Relaxed structures from a DFT study of the 180° domain wall on (10-10) in wurtzite Al0.833Y0.167N

They can include metastable forms and reference structures, such as a clean host or a free molecule. Learned potentials proposed many of the starting structures, and made any amorphous part.

The alloy with the wall at one place (Al90N108Y18), relaxed in r2SCAN+rVV10:
216
Lattice="10.1642 0 -0.0083 0 9.6728 -0.0061 -0.0211 1.598 25.1508" pbc="T T T"
N 2.807 5.773 0.812
N 8.001 8.485 0.783
N 2.837 2.139 0.892
N 7.839 5.55 0.866
Al 9.786 5.557 0.948
Al 9.882 8.692 0.908
Al 4.723 2.223 1.013
Al 9.84 2.374 1.014
Al 4.711 5.683 0.956
Al 4.651 8.745 1.022
N 2.723 8.752 1.038
N 7.933 2.499 1.183
Al 2.148 0.698 1.829
Al 2.16 7.146 1.829
Al 7.28 7.091 1.768
Y 7.347 0.547 1.881
N 0.183 0.689 1.851
N 5.151 0.656 1.94
N 0.145 3.984 1.857
Y 2.336 3.979 1.911
N 5.209 3.975 1.871
Al 7.244 4.074 1.852
N 0.255 7.13 1.866
N 5.375 7.189 1.876
N 2.722 0.914 3.637
N 7.926 4.256 3.589
N 2.89 6.865 3.562
N 7.826 7.192 3.602
Al 9.853 0.677 3.744
Al 4.622 0.765 3.737
Al 9.797 4.033 3.668
Al 4.772 7.076 3.683
Al 9.759 7.159 3.668
Al 4.695 3.973 3.823
N 7.994 0.492 3.92
N 2.837 3.937 4.058
N 0.192 2.37 4.621
Y 7.349 2.41 4.626
N 0.278 5.575 4.583
Al 7.303 5.675 4.59
N 0.154 8.737 4.589
N 5.189 8.734 4.635
N 5.121 2.339 4.66
Al 2.138 2.356 4.709
Al 2.184 5.526 4.694
N 5.377 5.551 4.689
Y 2.338 8.693 4.681
Al 7.248 8.656 4.652
N 7.987 5.743 6.34
Al 9.881 5.597 6.394
N 7.915 8.526 6.393
Al 9.806 8.69 6.383
Al 4.544 2.326 6.471
Al 9.977 2.394 6.542
N 2.766 5.614 6.51
Al 4.647 5.563 6.486
Al 4.751 8.779 6.538
N 2.595 2.277 6.587
N 8.151 2.464 6.595
N 2.883 8.812 6.825
N 5.311 0.768 7.202
N 0.396 7.177 7.172
N 5.01 3.929 7.433
N 5.3 7.13 7.432
Al 7.223 7.125 7.375
N 0.116 0.643 7.494
Y 7.523 0.665 7.507
N 0.278 4.037 7.486
Al 2.22 3.998 7.456
Al 2.255 7.165 7.469
Al 2.081 0.686 7.557
Y 7.259 4.101 7.556
N 7.665 7.087 9.235
Y 4.78 0.75 9.34
N 2.757 3.972 9.29
Al 4.654 3.991 9.34
N 2.74 7.116 9.319
Al 4.745 7.094 9.319
Y 9.889 7.166 9.264
N 2.574 0.751 9.386
Al 9.892 3.951 9.385
Al 9.87 0.742 9.476
N 8.027 4.032 9.586
N 7.896 0.703 9.717
Al 2.142 2.421 10.196
N 5.302 5.53 10.249
Al 2.208 8.734 10.249
N 0.259 2.352 10.259
N 5.472 2.588 10.325
Al 2.231 5.52 10.294
N 5.375 8.557 10.335
Al 7.257 8.632 10.286
Al 7.364 2.461 10.36
N 0.36 5.413 10.385
Al 7.238 5.556 10.356
N 0.356 8.935 10.43
N 2.896 2.577 11.895
N 7.986 8.437 11.961
N 2.857 8.512 11.984
Al 9.814 2.406 12.069
Al 4.757 2.451 12.077
N 7.968 2.573 12.081
Al 4.719 5.546 12.106
Al 9.822 5.513 12.132
N 2.838 5.558 12.103
Al 4.712 8.643 12.096
N 7.875 5.544 12.203
Al 9.83 8.684 12.15
N 0.354 3.929 12.875
Al 2.271 3.987 12.921
Y 2.333 10.409 12.937
N 5.319 3.981 13.009
Al 7.236 3.952 13.008
N 0.279 7.11 13.046
Al 2.205 7.086 12.985
N 5.3 7.109 12.99
Al 7.232 7.126 12.985
Y 7.486 10.34 12.986
N 5.042 10.38 12.984
N 10.084 10.386 13.096
N 2.556 3.892 14.824
N 7.231 7.47 14.824
N 7.308 3.67 14.868
Al 5.299 3.85 14.899
N 2.324 7.167 14.915
Al 5.335 7.27 14.881
Al 5.325 10.366 14.94
Y 0.278 3.882 15.049
Al 0.358 7.208 14.982
Al 0.236 10.333 15.04
N 2.153 10.419 15.109
N 7.197 10.4 15.138
Al 2.966 5.528 15.72
N 4.767 2.261 15.825
N 4.931 5.586 15.772
Y 7.686 5.575 15.83
Al 2.821 8.8 15.82
N 4.71 8.797 15.819
Al 7.911 8.866 15.848
Al 2.88 2.297 15.882
N 9.839 8.744 15.865
N 9.712 2.067 16.046
Al 7.835 2.225 15.967
N 9.872 5.786 15.974
N 2.227 5.353 17.435
Al 5.347 2.279 17.641
Al 5.394 8.836 17.635
N 2.205 8.905 17.561
N 7.273 8.955 17.604
N 2.186 2.273 17.706
Al 0.378 5.538 17.702
Al 5.312 5.493 17.671
Al 0.341 8.802 17.692
Al 0.279 2.207 17.776
N 7.267 2.312 17.818
N 7.14 5.247 17.938
N 4.601 3.873 18.312
Al 2.744 3.901 18.476
N 9.904 3.905 18.561
N 5.049 7.206 18.57
Al 2.83 10.347 18.552
N 4.764 10.384 18.625
Al 7.903 10.387 18.623
Al 8.026 3.818 18.68
N 0.075 7.145 18.722
Y 2.737 7.116 18.716
Y 7.915 7.152 18.669
N 9.822 10.317 18.673
Y 5.49 3.908 20.318
N 2.141 4.18 20.282
N 2.171 10.077 20.311
Al 0.213 3.976 20.458
Al 5.408 7.226 20.477
Al 0.284 10.234 20.473
Al 5.423 10.316 20.483
N 7.369 10.302 20.453
N 7.743 3.866 20.595
Al 0.342 7.172 20.645
N 7.291 7.132 20.73
N 2.161 7.199 20.854
N 4.594 5.703 21.147
Al 8.07 2.168 21.411
N 10.066 2.246 21.425
Y 2.649 2.283 21.352
Al 2.748 5.575 21.409
N 4.809 8.775 21.431
N 4.867 2.133 21.484
N 9.962 5.549 21.487
Al 8.073 5.565 21.479
Al 7.909 8.745 21.478
N 9.815 8.743 21.465
Al 2.876 8.758 21.477
N 7.325 1.971 23.136
Y 5.218 5.601 23.233
N 7.425 5.715 23.19
Al 5.411 2.1 23.288
N 2.407 5.479 23.341
N 7.328 8.723 23.264
Al 0.347 8.756 23.277
N 2.241 8.839 23.274
Al 5.42 8.828 23.308
Al 0.353 2.284 23.383
Al 0.398 5.518 23.355
N 2.215 2.249 23.5
Al 7.985 7.191 24.128
Al 2.843 7.271 24.136
Al 8.021 10.217 24.098
N 9.944 10.336 24.143
Al 2.881 3.798 24.228
Y 7.765 3.861 24.174
N 10.037 3.916 24.245
N 9.955 7.155 24.178
N 4.939 3.657 24.285
N 4.752 7.4 24.255
Al 2.824 10.34 24.269
N 4.757 10.321 24.262

The alloy with the wall at one place (Al90N108Y18), relaxed in r2SCAN+rVV10:
216
Lattice="10.1642 0 0 0 9.6728 0 0.1232 1.5664 25.1575" pbc="T T T"
N 7.896 8.528 0.832
N 2.734 2.393 0.935
Al 4.659 2.381 0.94
N 7.997 2.575 0.885
Y 0.005 8.684 0.94
N 2.613 8.728 0.931
Al 9.899 2.429 0.976
Al 4.838 5.538 0.959
Al 4.629 8.755 0.957
Al 9.889 5.513 1.101
N 2.951 5.572 1.13
N 7.986 5.577 1.205
N 5.081 0.745 1.751
Y 7.314 0.688 1.806
Al 2.229 0.777 1.831
N 5.413 3.926 1.837
Al 2.216 3.995 1.848
N 5.361 7.155 1.81
N 0.331 3.944 1.917
Al 7.348 4.001 1.904
Al 7.319 7.136 1.917
N 0.314 0.94 1.995
Al 2.311 7.073 2.018
N 0.453 6.892 2.127
N 2.807 0.498 3.572
Al 4.668 0.674 3.575
Al 4.733 4.023 3.633
N 2.866 4.136 3.565
Al 4.831 7.139 3.639
N 7.977 4.071 3.679
N 8.094 0.541 3.842
Al 9.924 0.726 3.824
Al 9.865 3.963 3.769
N 7.982 7.126 3.76
Al 9.895 7.079 3.841
N 2.913 7.168 3.844
N 5.572 8.794 4.215
N 4.962 2.358 4.581
Al 2.255 5.528 4.611
N 5.442 5.56 4.606
Al 7.367 5.561 4.629
Al 7.452 8.695 4.607
Al 2.193 8.76 4.614
Y 2.391 2.341 4.733
N 0.289 8.725 4.72
Y 7.302 2.305 4.808
N 0.109 2.356 4.768
N 0.331 5.519 4.769
N 2.961 5.201 6.339
Y 5.002 8.787 6.308
Al 4.845 5.392 6.45
N 2.792 9.024 6.381
Al 4.743 2.426 6.544
N 7.925 5.478 6.487
Al 9.846 5.515 6.579
N 7.837 8.701 6.573
Al 9.843 8.732 6.593
Al 9.921 2.344 6.661
N 8.11 2.369 6.824
N 2.923 2.307 6.922
N 5.629 0.961 7.121
N 5.467 3.917 7.415
Al 7.305 7 7.423
Y 2.457 7.085 7.389
N 0.308 0.676 7.508
Al 2.227 0.71 7.491
Al 7.443 0.779 7.459
Al 2.254 3.914 7.507
Al 7.384 3.925 7.497
N 0.33 3.965 7.483
N 5.256 6.921 7.495
N 0.154 7.127 7.518
Y 5.13 0.762 9.268
N 7.404 0.872 9.289
N 7.329 6.851 9.272
Al 0.469 0.697 9.429
N 2.495 0.667 9.431
N 7.43 3.893 9.358
Al 0.384 3.953 9.398
N 2.295 4.017 9.386
Al 5.499 3.973 9.387
Al 5.432 6.964 9.403
Al 0.415 7.108 9.434
N 2.312 7.067 9.563
Al 8.039 2.34 10.197
N 9.965 2.313 10.232
Al 8.008 5.404 10.225
Y 7.944 8.73 10.227
Al 2.89 2.467 10.251
N 4.808 5.469 10.299
N 9.937 5.528 10.33
Al 2.938 8.626 10.347
N 10.168 8.76 10.298
N 4.778 2.573 10.399
Al 2.929 5.501 10.357
N 4.889 8.503 10.377
N 2.185 2.554 11.94
N 7.272 5.254 11.942
N 7.468 2.31 12.032
Al 0.333 2.383 12.074
Al 5.529 2.359 12.127
Al 5.407 5.432 12.109
N 2.363 8.597 12.088
Al 0.485 8.709 12.136
Al 0.475 5.515 12.152
N 2.39 5.514 12.206
Al 5.448 8.746 12.209
N 7.322 8.923 12.314
Al 2.926 3.892 13.002
Al 7.993 3.861 12.962
N 9.902 3.948 13.013
Al 2.98 7.13 13.046
N 4.984 10.422 13.004
Al 8.019 10.483 13.032
N 4.854 3.879 13.096
Y 7.955 6.992 13.053
N 4.942 7.08 13.086
N 10.172 7.13 13.063
N 10.075 10.377 13.066
Y 2.785 10.47 13.101
N 2.22 3.596 14.731
N 7.348 1.004 14.761
Al 0.339 3.822 14.827
N 7.468 3.944 14.795
N 2.398 7.345 14.836
Al 5.479 10.471 14.843
Al 5.528 3.893 14.883
Al 0.501 7.205 14.892
Al 5.437 7.066 14.956
Al 0.413 10.359 14.998
N 7.295 6.912 15.077
N 2.275 10.355 15.24
N 4.837 2.33 15.813
N 9.914 2.273 15.811
Al 7.995 2.418 15.757
Y 2.801 5.43 15.835
N 4.98 5.432 15.808
Al 8.035 5.419 15.838
N 10.103 5.529 15.784
N 4.954 8.812 15.767
Y 7.894 8.828 15.817
Al 2.936 2.271 15.883
N 10.131 8.728 15.897
Al 3.001 8.787 15.889
N 7.279 2.475 17.489
Al 0.479 2.315 17.591
Al 5.418 2.341 17.65
N 7.37 5.366 17.587
Al 5.487 5.469 17.618
N 2.4 2.382 17.71
Al 0.424 5.499 17.677
N 2.507 8.742 17.748
Al 0.609 8.76 17.703
Al 5.325 8.781 17.678
N 7.171 8.789 17.828
N 2.28 5.452 17.981
N 9.84 3.881 18.314
N 4.806 7.08 18.375
Al 7.952 3.889 18.495
N 0.111 10.378 18.596
Al 2.938 10.421 18.64
Al 3.034 3.89 18.705
N 4.932 3.918 18.651
N 0.121 7.148 18.656
Al 2.897 7.101 18.659
Y 8.056 7.08 18.736
N 4.881 10.423 18.672
Y 8.027 10.518 18.713
Y 0.322 3.929 20.423
N 7.535 3.883 20.438
N 2.535 3.828 20.497
Al 5.522 3.856 20.514
Al 0.488 10.353 20.492
N 2.386 10.44 20.47
N 2.513 7.148 20.6
Al 0.522 7.186 20.553
Y 5.287 7.171 20.557
Al 5.447 10.438 20.584
N 7.319 10.401 20.753
N 7.475 7.156 20.852
N 10.001 8.767 21.34
Al 2.995 5.371 21.441
Al 2.927 8.909 21.421
N 9.887 2.12 21.466
Al 3.04 2.298 21.45
N 4.949 2.329 21.491
Al 8.034 5.498 21.49
Al 8.047 8.828 21.5
Al 7.989 2.274 21.559
N 4.863 5.282 21.555
N 9.934 5.746 21.556
N 4.771 9.018 21.593
N 2.263 9.017 23.137
Al 0.448 2.273 23.22
N 7.395 5.213 23.188
N 2.293 5.269 23.157
Al 0.415 8.814 23.174
N 7.382 8.986 23.212
N 2.366 2.297 23.262
Al 5.534 5.366 23.302
Al 0.439 5.49 23.309
Al 5.524 8.886 23.315
Al 5.516 2.306 23.351
N 7.427 2.312 23.405
N 9.965 10.372 23.938
Y 2.81 7.16 24.135
Al 2.949 10.417 24.13
Al 8.089 10.379 24.142
Al 2.946 3.847 24.158
N 4.873 3.871 24.218
Al 8.131 3.87 24.186
N 10.059 3.864 24.156
N 5.234 7.117 24.182
Y 7.88 7.118 24.195
N 4.859 10.396 24.236
N 0.154 7.171 24.288

The alloy with the wall at one place (Al90N108Y18), relaxed in r2SCAN+rVV10:
216
Lattice="10.1642 0 0 0 9.6728 0 0.1232 1.5664 25.1575" pbc="T T T"
N 7.901 8.51 0.818
N 2.744 2.379 0.945
N 8.005 2.579 0.874
Y 0.011 8.671 0.932
N 2.619 8.717 0.938
Al 4.665 2.366 0.961
Al 9.908 2.425 0.964
Al 4.845 5.531 0.985
Al 4.631 8.745 0.974
Al 9.894 5.506 1.092
N 2.96 5.559 1.149
N 7.988 5.574 1.197
N 5.088 0.73 1.786
Y 7.322 0.679 1.77
Al 2.232 0.765 1.841
N 5.363 7.152 1.841
N 0.344 3.937 1.903
N 5.417 3.91 1.869
Al 2.229 3.98 1.862
Al 7.352 4.001 1.894
Al 7.322 7.129 1.92
N 0.317 0.931 1.978
Al 2.311 7.061 2.029
N 0.453 6.88 2.121
N 2.806 0.487 3.585
Al 4.669 0.644 3.615
N 2.873 4.107 3.587
Al 4.736 4.001 3.675
Al 9.874 3.962 3.743
N 7.99 4.088 3.658
Al 4.822 7.129 3.677
N 8.083 0.508 3.808
Al 9.916 0.709 3.797
N 7.973 7.123 3.761
Al 9.89 7.069 3.83
N 2.906 7.153 3.851
N 5.532 8.774 4.302
Al 2.269 5.513 4.625
N 5.436 5.545 4.636
Al 7.359 5.558 4.629
Al 2.2 8.746 4.632
Al 7.417 8.686 4.611
N 0.095 2.349 4.733
N 4.978 2.318 4.652
Y 7.317 2.309 4.738
N 0.288 8.718 4.691
Y 2.391 2.316 4.763
N 0.338 5.503 4.754
N 2.968 5.213 6.363
Y 5.015 8.778 6.426
N 2.777 9.004 6.413
Al 4.857 5.403 6.495
N 7.907 5.458 6.468
Al 9.823 5.479 6.535
Al 9.784 8.741 6.524
Al 4.763 2.376 6.623
Al 9.879 2.352 6.604
N 7.799 8.715 6.558
N 8.049 2.383 6.755
N 2.913 2.262 6.939
N 0.219 0.679 7.435
N 5.618 0.934 7.382
N 0.095 7.126 7.435
Y 2.315 7.075 7.39
Al 2.118 0.692 7.522
Al 7.463 0.795 7.497
N 0.353 3.944 7.499
Al 2.277 3.893 7.537
N 5.444 3.914 7.488
Al 7.355 3.926 7.51
Al 7.352 6.989 7.463
N 5.372 6.893 7.59
N 7.981 6.854 9.217
Al 9.951 0.751 9.316
N 8.028 0.906 9.262
N 7.977 3.928 9.271
Al 9.874 3.936 9.318
N 2.874 3.975 9.329
Al 4.811 3.984 9.34
Al 9.85 7.025 9.292
N 2.472 0.638 9.396
Y 4.727 0.75 9.377
Al 4.79 7.026 9.432
N 2.867 7.098 9.503
Al 2.16 2.391 10.198
Al 7.413 2.411 10.211
Al 7.316 5.399 10.188
N 0.375 5.503 10.219
N 0.27 2.357 10.265
N 5.53 2.546 10.325
Al 2.275 5.506 10.311
N 5.384 5.491 10.343
N 0.124 8.7 10.27
Al 2.104 8.663 10.277
Y 7.557 8.736 10.271
N 5.355 8.548 10.357
N 2.955 2.57 11.871
N 8.055 5.243 11.885
N 7.928 2.305 12.045
Al 4.828 2.488 12.049
Al 9.908 5.437 12.017
N 2.817 8.555 11.987
Al 9.838 2.281 12.117
Al 4.718 8.598 12.109
N 2.801 5.507 12.175
Al 4.733 5.506 12.178
Al 9.912 8.84 12.225
N 8.052 9.002 12.399
N 0.267 3.887 12.944
Al 2.185 3.892 12.916
Al 7.38 3.864 12.923
N 5.159 10.394 12.917
Al 7.214 0.853 12.966
N 5.439 3.952 13.041
Y 7.498 7.007 13.014
N 0.181 7.102 12.988
Al 2.198 7.122 12.954
N 5.222 7.093 13.107
N 0.309 10.423 13.084
Y 2.586 10.435 13.066
N 7.191 1.085 14.779
N 2.225 3.607 14.773
N 7.549 3.987 14.821
N 2.302 7.373 14.812
Al 0.326 3.818 14.854
Al 5.586 3.921 14.931
Al 0.41 7.2 14.923
Al 5.356 10.49 14.902
Al 5.445 7.105 15.002
Al 0.478 10.377 15.003
N 7.344 6.966 15.134
N 2.349 10.378 15.262
Al 7.993 2.437 15.747
Y 7.926 8.929 15.738
N 9.907 2.254 15.816
N 4.821 2.388 15.834
Y 2.816 5.465 15.778
N 4.997 5.46 15.812
N 10.089 5.532 15.795
N 4.906 8.814 15.777
Al 2.943 2.306 15.906
Al 8.075 5.455 15.853
Al 2.97 8.777 15.888
N 10.14 8.76 15.901
N 7.282 2.499 17.486
Al 0.482 2.315 17.602
N 7.375 5.378 17.596
Al 5.494 5.482 17.63
N 2.397 2.387 17.728
Al 5.425 2.362 17.665
Al 0.444 5.503 17.68
Al 0.608 8.764 17.712
Al 5.338 8.802 17.672
N 2.502 8.74 17.753
N 7.184 8.841 17.757
N 2.305 5.462 17.946
N 9.853 3.886 18.314
N 4.828 7.102 18.379
Al 7.963 3.905 18.498
N 0.111 10.379 18.603
Al 2.94 10.424 18.641
Al 3.036 3.903 18.701
N 4.936 3.935 18.662
N 0.122 7.146 18.652
Al 2.911 7.105 18.653
Y 8.049 7.126 18.685
N 4.885 10.436 18.672
Y 8.028 10.538 18.703
Y 0.326 3.927 20.426
N 7.544 3.88 20.44
N 2.54 3.836 20.498
Al 5.531 3.86 20.522
Al 0.523 7.184 20.546
Al 0.494 10.352 20.494
N 2.393 10.44 20.474
N 2.521 7.145 20.595
Y 5.298 7.169 20.563
Al 5.453 10.439 20.588
N 7.325 10.399 20.747
N 7.492 7.16 20.816
N 10.012 8.765 21.34
Al 3.001 5.375 21.446
Al 2.934 8.905 21.423
N 9.894 2.118 21.467
Al 3.046 2.301 21.45
N 4.956 2.33 21.497
Al 8.043 5.506 21.475
Al 8.056 8.826 21.487
Al 7.995 2.272 21.557
N 4.87 5.284 21.566
N 9.943 5.747 21.557
N 4.779 9.017 21.598
N 2.276 9.011 23.142
Al 0.458 2.27 23.218
N 7.403 5.218 23.177
N 2.306 5.269 23.166
Al 0.426 8.81 23.171
N 7.387 8.98 23.198
N 2.377 2.296 23.266
Al 5.543 5.365 23.313
Al 0.451 5.49 23.307
Al 5.53 8.884 23.321
Al 5.524 2.303 23.358
N 7.435 2.309 23.404
N 9.974 10.368 23.933
N 10.067 3.863 24.148
Al 2.96 10.414 24.135
Al 8.098 10.37 24.131
Al 2.959 3.844 24.166
N 4.888 3.867 24.236
Al 8.14 3.874 24.174
N 5.245 7.115 24.202
Y 7.89 7.12 24.191
Y 2.82 7.158 24.151
N 4.87 10.393 24.25
N 0.163 7.17 24.286

The alloy with the wall at one place (Al90N108Y18), relaxed in r2SCAN+rVV10:
216
Lattice="10.1642 0 0 0 9.6728 0 0.1232 1.5664 25.1575" pbc="T T T"
N 7.888 8.517 0.824
N 2.732 2.384 0.943
N 7.993 2.58 0.882
N 2.607 8.721 0.938
Y 10.163 8.678 0.933
Al 4.652 2.37 0.954
Al 9.896 2.428 0.967
Al 4.831 5.533 0.981
Al 4.62 8.747 0.97
Al 9.883 5.51 1.093
N 2.947 5.563 1.145
N 7.977 5.577 1.2
N 5.077 0.734 1.778
Y 7.31 0.683 1.781
Al 2.224 0.77 1.839
N 5.354 7.154 1.836
N 0.334 3.942 1.902
N 5.407 3.914 1.863
Al 2.219 3.985 1.86
Al 7.341 4.004 1.898
Al 7.312 7.133 1.921
N 0.309 0.936 1.98
Al 2.302 7.066 2.026
N 0.444 6.886 2.118
N 2.801 0.494 3.583
Al 4.663 0.651 3.609
N 2.868 4.113 3.584
Al 4.731 4.008 3.669
Al 9.869 3.967 3.743
N 7.984 4.091 3.661
Al 4.818 7.135 3.672
N 8.082 0.517 3.814
Al 9.914 0.716 3.799
N 7.969 7.128 3.761
Al 9.886 7.075 3.828
N 2.902 7.159 3.847
N 5.532 8.781 4.293
N 4.975 2.327 4.643
Al 2.266 5.519 4.622
N 5.434 5.551 4.631
Al 7.357 5.563 4.63
Al 7.418 8.692 4.611
Al 2.198 8.752 4.629
Y 7.314 2.314 4.748
N 0.095 2.357 4.733
N 0.286 8.723 4.69
Y 2.39 2.323 4.761
N 0.336 5.509 4.751
N 2.971 5.222 6.358
Y 5.02 8.787 6.418
N 2.78 9.012 6.408
Al 4.86 5.412 6.491
N 7.91 5.467 6.469
Al 9.826 5.488 6.534
Al 9.785 8.746 6.523
Al 4.768 2.389 6.611
Al 9.883 2.363 6.605
N 7.802 8.72 6.558
N 8.057 2.397 6.762
N 2.92 2.269 6.938
N 0.218 0.686 7.43
N 5.634 0.948 7.359
N 0.101 7.132 7.434
Y 2.32 7.084 7.389
Al 2.114 0.698 7.511
Al 7.477 0.804 7.5
Al 2.284 3.903 7.533
N 5.451 3.923 7.482
Al 7.362 3.937 7.517
N 0.361 3.956 7.498
Al 7.355 6.996 7.462
N 5.374 6.904 7.581
N 7.987 6.862 9.215
Y 4.712 0.777 9.338
Al 9.966 0.756 9.32
N 8.047 0.913 9.264
N 7.986 3.939 9.281
N 2.887 3.991 9.322
Al 4.827 3.993 9.335
Al 9.882 3.952 9.317
Al 9.855 7.032 9.294
N 2.456 0.648 9.382
Al 4.795 7.045 9.421
N 2.875 7.109 9.502
Al 2.175 2.406 10.185
Al 7.421 2.412 10.213
Al 7.345 5.414 10.205
N 0.38 5.512 10.232
N 0.284 2.38 10.259
N 5.542 2.544 10.313
Al 2.279 5.519 10.308
N 5.409 5.507 10.322
N 5.337 8.588 10.33
N 0.134 8.695 10.266
Al 2.113 8.674 10.275
Y 7.542 8.741 10.267
N 2.99 2.556 11.845
N 8.086 5.277 11.92
N 7.935 2.314 12.047
Al 4.873 2.454 12.049
N 2.817 8.6 11.992
Al 9.846 2.324 12.092
Al 4.739 5.514 12.121
Al 9.955 5.455 12.054
Al 4.724 8.664 12.088
N 2.816 5.521 12.155
Al 9.91 8.791 12.204
N 8.046 8.929 12.388
Al 2.259 3.901 12.934
Al 7.326 0.83 13.039
N 0.342 3.887 13.022
Al 7.401 3.869 12.956
N 5.485 3.969 13.008
N 0.268 7.105 13.033
Al 2.229 7.14 12.989
N 5.2 7.116 13.038
N 0.251 10.424 13.007
N 5.272 10.405 12.998
Y 2.455 10.469 13.05
Y 7.416 6.989 13.085
N 2.963 3.598 14.652
N 8.024 1.031 14.768
Al 4.837 3.811 14.76
N 7.945 3.948 14.806
Al 4.724 7.244 14.841
N 2.827 7.382 14.771
Al 9.902 10.491 14.829
Al 9.899 3.929 14.882
Al 9.989 7.053 14.943
Al 4.807 10.376 14.947
N 8.129 6.859 15.119
N 2.952 10.36 15.197
N 0.391 2.33 15.737
N 5.391 2.312 15.737
Al 7.307 2.429 15.712
N 5.189 5.493 15.691
N 5.32 8.765 15.748
Al 2.321 2.279 15.812
Al 7.269 5.398 15.786
N 0.372 5.478 15.789
Y 2.628 5.456 15.812
N 0.232 8.798 15.805
Al 2.27 8.8 15.835
Y 7.587 8.818 15.808
Al 0.458 2.33 17.63
N 7.306 2.43 17.569
N 7.204 5.312 17.617
Al 5.423 2.318 17.676
N 2.39 2.368 17.727
Al 0.464 5.483 17.67
Al 5.351 5.458 17.654
N 2.409 8.749 17.742
Al 5.305 8.741 17.663
Al 0.521 8.774 17.759
N 7.169 8.708 17.906
N 2.314 5.436 18.013
N 9.812 3.907 18.301
N 4.72 7.083 18.361
Al 7.934 3.876 18.488
Al 2.928 10.408 18.611
N 10.229 10.399 18.613
Al 3.006 3.86 18.72
N 4.886 3.88 18.654
Y 8.054 6.978 18.707
N 0.112 7.131 18.65
Al 2.835 7.115 18.661
N 4.866 10.389 18.651
Y 8.001 10.461 18.748
Y 0.294 3.935 20.423
N 7.521 3.886 20.442
N 2.504 3.822 20.514
Al 5.508 3.853 20.519
Y 5.28 7.176 20.532
Al 0.475 10.36 20.505
N 2.375 10.433 20.459
Al 0.499 7.186 20.562
N 2.481 7.152 20.605
Al 5.425 10.43 20.593
N 7.468 7.147 20.833
N 7.291 10.402 20.782
N 9.984 8.77 21.339
Al 2.976 5.375 21.44
Al 2.909 8.903 21.422
N 9.874 2.126 21.471
Al 3.018 2.292 21.454
N 4.929 2.325 21.493
N 4.849 5.291 21.547
Al 8.015 5.498 21.494
Al 8.027 8.815 21.496
Al 7.973 2.276 21.565
N 9.918 5.746 21.562
N 4.755 9.005 21.596
N 2.253 9.016 23.141
Al 0.439 2.273 23.223
N 7.377 5.211 23.189
N 2.289 5.271 23.165
Al 0.404 8.812 23.174
N 7.368 8.975 23.21
N 2.356 2.293 23.271
Al 5.517 5.367 23.304
Al 0.435 5.49 23.311
Al 5.511 8.877 23.32
Al 5.504 2.301 23.356
N 7.415 2.31 23.412
N 9.953 10.37 23.934
Y 2.802 7.161 24.148
Al 2.942 10.414 24.137
Al 8.078 10.37 24.136
Al 2.94 3.845 24.164
N 4.867 3.867 24.226
Al 8.121 3.871 24.184
N 10.049 3.866 24.151
N 5.223 7.112 24.198
Y 7.871 7.114 24.196
N 4.852 10.391 24.245
N 0.145 7.171 24.285
